Relaxed surfaces of Zn24S23 (Pm)

Miller indices refer to the conventional cell with roughly a = 3.7 Å, b = 22.2 Å, c = 10.5 Å, beta = 90.5°. A slab's termination, or an adsorbate's site, needn't be the most stable one. Unless it was free, the lattice is the bulk crystal's, which may come from another functional.

A (010) slab (23 S and 24 Zn atoms), relaxed in LDA with the first 24 atoms held:
47
Lattice="3.744 0 0 -0.1224 10.4416 0 0 0 34.7365" pbc="T T F"
S -0.009 1.328 12.449
Zn 1.86 2.646 12.439
S 3.655 6.515 12.436
Zn 1.78 7.825 12.389
Zn 0.01 0.006 14.318
S 1.822 3.923 14.332
Zn -0.054 5.233 14.328
S 1.762 9.131 14.287
S 3.725 1.301 16.204
Zn 1.849 2.614 16.208
S 3.665 6.538 16.205
Zn 1.789 7.85 16.19
Zn 0.009 0.005 18.088
S 1.823 3.92 18.088
Zn -0.053 5.235 18.088
S 1.762 9.136 18.088
S 3.725 1.301 19.972
Zn 1.849 2.614 19.969
S 3.665 6.538 19.971
Zn 1.789 7.85 19.986
S 1.822 3.923 21.844
Zn -0.054 5.233 21.848
Zn 0.01 0.006 21.859
S 1.762 9.131 21.889
S 1.849 3.82 6.629
Zn -0.023 4.854 7.217
Zn 2.601 9.88 7.549
Zn 1.814 7.91 8.542
S 3.719 1.26 8.61
Zn 1.863 2.615 8.57
S -0.036 6.577 8.646
S 1.835 3.901 10.504
Zn -0.036 5.234 10.544
Zn 3.737 0.035 10.568
S 1.743 9.143 10.553
Zn 1.852 2.613 23.712
Zn 1.789 7.813 23.744
S 3.727 1.292 23.763
S 3.665 6.495 23.769
S 1.824 3.918 25.606
S 1.763 9.144 25.616
Zn 0.009 0.025 25.713
Zn -0.053 5.235 25.723
Zn 1.857 2.243 27.092
Zn 1.794 7.467 27.098
S 3.729 1.199 27.667
S 3.666 6.423 27.668

A (010) slab (46 S and 48 Zn atoms), relaxed in LDA:
94
Lattice="3.744 0 0 -0.2448 20.8832 0 0 0 36.1762" pbc="T T F"
S 1.821 3.82 6.62
Zn -0.051 4.798 7.194
Zn 2.394 20.153 7.46
Zn 1.837 2.519 8.544
S -0.119 11.727 8.516
S -0.157 16.913 8.47
S 3.702 1.231 8.564
S -0.062 6.57 8.616
Zn 1.701 18.166 8.606
Zn 1.753 12.808 9.092
Zn 1.81 7.638 9.161
Zn -0.144 15.825 10.409
S 1.821 3.905 10.467
Zn -0.101 10.619 10.484
S 1.63 19.573 10.542
Zn -0.244 20.875 10.504
Zn -0.052 5.179 10.603
S 1.776 9.258 10.627
S 1.731 14.463 10.575
S -0.013 1.333 12.395
Zn 1.856 2.624 12.4
S -0.071 6.573 12.414
S -0.122 11.822 12.435
S -0.196 16.997 12.414
Zn 1.671 18.312 12.422
Zn 1.798 7.895 12.503
Zn 1.747 13.171 12.452
Zn 0.017 0.044 14.288
S 1.831 3.956 14.277
Zn -0.044 5.259 14.323
S 1.773 9.204 14.346
Zn -0.102 10.529 14.32
Zn -0.166 15.736 14.3
S 1.647 19.621 14.314
S 1.71 14.416 14.354
S -0.009 1.353 16.179
Zn 1.859 2.661 16.178
S -0.07 6.575 16.191
Zn 1.799 7.888 16.227
S -0.131 11.8 16.22
Zn 1.738 13.116 16.227
S -0.193 17.015 16.208
Zn 1.676 18.329 16.191
Zn 0.018 0.061 18.068
S 1.832 3.965 18.059
Zn -0.043 5.278 18.089
S 1.771 9.189 18.098
Zn -0.104 10.502 18.108
S 1.71 14.407 18.117
Zn -0.165 15.72 18.087
S 1.649 19.63 18.078
Zn 1.86 2.675 19.95
Zn 1.677 18.33 19.95
S -0.009 1.358 19.957
S -0.07 6.574 19.968
Zn 1.798 7.887 19.985
S -0.132 11.795 19.997
Zn 1.737 13.103 19.999
S -0.192 17.016 19.985
S 1.832 3.975 21.822
S 1.651 19.645 21.83
Zn 0.02 0.088 21.856
Zn -0.043 5.294 21.877
S 1.77 9.179 21.862
Zn -0.105 10.485 21.888
S 1.709 14.398 21.899
Zn -0.166 15.701 21.853
S 0 1.381 23.741
Zn 1.869 2.729 23.724
Zn 1.676 18.337 23.673
S -0.074 6.555 23.762
Zn 1.794 7.87 23.755
S -0.136 11.774 23.782
Zn 1.733 13.066 23.776
S -0.194 17.014 23.762
S 1.653 19.7 25.549
S 1.853 4.021 25.601
S 1.752 9.131 25.635
Zn -0.174 15.621 25.573
Zn 0.021 0.177 25.692
Zn -0.122 10.433 25.672
S 1.699 14.346 25.709
Zn -0.021 5.384 25.767
Zn 1.688 18.079 27.016
Zn 1.875 2.367 27.084
Zn 1.823 7.724 27.57
S 3.58 11.673 27.612
Zn 1.714 12.961 27.632
S -0.184 17.012 27.56
S 0.003 1.285 27.661
S -0.034 6.472 27.706
Zn 2.516 9.712 28.717
Zn -0.173 15.239 28.982
S 1.699 14.261 29.556

A (100) slab (69 S and 72 Zn atoms), relaxed in LDA with the first 47 atoms held:
141
Lattice="10.4423 0 0 0 22.2362 0 0 0 23.4805" pbc="T T F"
Zn 2.463 1.763 10.714
Zn 2.463 20.473 10.714
S 3.9 0 10.773
S 9.101 3.532 10.768
S 3.896 3.562 10.784
Zn 7.803 5.419 10.78
Zn 2.624 5.469 10.799
S 9.11 7.317 10.778
S 3.902 7.362 10.777
Zn 2.593 9.238 10.788
Zn 7.829 9.22 10.79
S 3.898 11.118 10.777
S 9.115 11.118 10.777
Zn 2.593 12.999 10.788
Zn 7.829 13.016 10.79
S 3.902 14.874 10.777
S 9.11 14.919 10.778
Zn 2.624 16.767 10.799
Zn 7.803 16.817 10.78
S 3.896 18.674 10.784
S 9.101 18.704 10.768
Zn 8.033 1.44 10.924
Zn 8.033 20.796 10.924
Zn 10.009 0 11.849
S 1.086 1.683 12.553
Zn 10.377 3.649 12.646
S 6.471 5.466 12.64
S 1.257 9.234 12.648
S 6.494 9.235 12.65
S 1.257 13.002 12.648
S 6.494 13.001 12.65
S 6.471 16.77 12.64
Zn 10.377 18.587 12.646
S 1.086 20.554 12.553
Zn 5.186 0 12.662
Zn 5.226 3.548 12.677
S 1.285 5.479 12.659
Zn 10.404 7.348 12.662
Zn 5.19 7.358 12.66
Zn 5.192 11.118 12.661
Zn 10.403 11.118 12.661
Zn 5.19 14.878 12.66
Zn 10.404 14.889 12.662
S 1.285 16.758 12.659
Zn 5.226 18.688 12.677
S 6.654 1.734 12.767
S 6.654 20.502 12.767
S 4.082 0 6.861
S 9.197 3.473 6.873
S 4.073 3.668 6.919
S 9.205 7.304 6.874
S 3.997 7.39 6.874
S 3.987 11.118 6.884
S 9.202 11.118 6.871
S 3.997 14.846 6.874
S 9.205 14.932 6.874
S 4.073 18.569 6.919
S 9.197 18.764 6.873
Zn 2.981 1.828 7.425
Zn 8.173 5.395 7.411
Zn 8.178 9.213 7.42
Zn 2.933 9.251 7.449
Zn 2.933 12.985 7.449
Zn 8.178 13.024 7.42
Zn 8.173 16.841 7.411
Zn 2.981 20.408 7.425
Zn 2.975 5.519 7.465
Zn 2.975 16.717 7.465
Zn 8.399 1.551 7.738
Zn 8.399 20.686 7.738
Zn 10.229 0 8.383
S 1.201 1.755 8.793
Zn 10.364 3.666 8.834
Zn 5.177 7.374 8.831
Zn 10.377 7.355 8.836
Zn 5.179 11.118 8.832
Zn 10.376 11.118 8.829
Zn 5.177 14.862 8.831
Zn 10.377 14.881 8.836
Zn 10.364 18.571 8.834
S 1.201 20.481 8.793
Zn 5.178 0 8.86
Zn 5.236 3.6 8.892
S 1.278 5.492 8.924
S 6.502 5.495 8.902
S 1.247 9.237 8.919
S 6.502 9.241 8.911
S 1.247 12.999 8.919
S 6.502 12.996 8.911
S 1.278 16.744 8.924
S 6.502 16.741 8.902
Zn 5.236 18.636 8.892
S 6.616 1.748 9.073
S 6.616 20.488 9.073
S 3.828 0 14.5
S 9.006 3.549 14.472
S 3.8 3.566 14.494
S 9.056 7.331 14.514
S 3.843 7.369 14.511
S 3.844 11.118 14.515
S 9.062 11.118 14.516
S 3.843 14.868 14.511
S 9.056 14.906 14.514
S 3.8 18.67 14.494
S 9.006 18.687 14.472
Zn 2.359 1.738 14.552
Zn 7.73 5.437 14.594
Zn 2.547 5.479 14.614
Zn 2.521 9.241 14.601
Zn 7.757 9.226 14.605
Zn 2.521 12.995 14.601
Zn 7.757 13.011 14.605
Zn 2.547 16.758 14.614
Zn 7.73 16.799 14.594
Zn 2.359 20.498 14.552
Zn 7.991 1.4 14.717
Zn 7.991 20.836 14.717
Zn 9.998 0 15.448
Zn 5.536 3.6 15.928
Zn 0.245 3.676 15.938
Zn 0.245 18.561 15.938
Zn 5.536 18.636 15.928
Zn 5.491 0 15.996
Zn 0.301 7.361 15.989
Zn 5.524 7.376 15.99
Zn 0.301 11.118 15.996
Zn 5.53 11.118 15.993
Zn 0.301 14.876 15.989
Zn 5.524 14.86 15.99
S 0.956 1.621 16.31
S 0.956 20.615 16.31
S 6.539 5.489 16.535
S 6.539 16.747 16.535
S 6.639 1.796 16.563
S 1.346 5.486 16.554
S 1.342 9.239 16.552
S 6.575 9.245 16.556
S 1.342 12.997 16.552
S 6.575 12.992 16.556
S 1.346 16.751 16.554
S 6.639 20.44 16.563
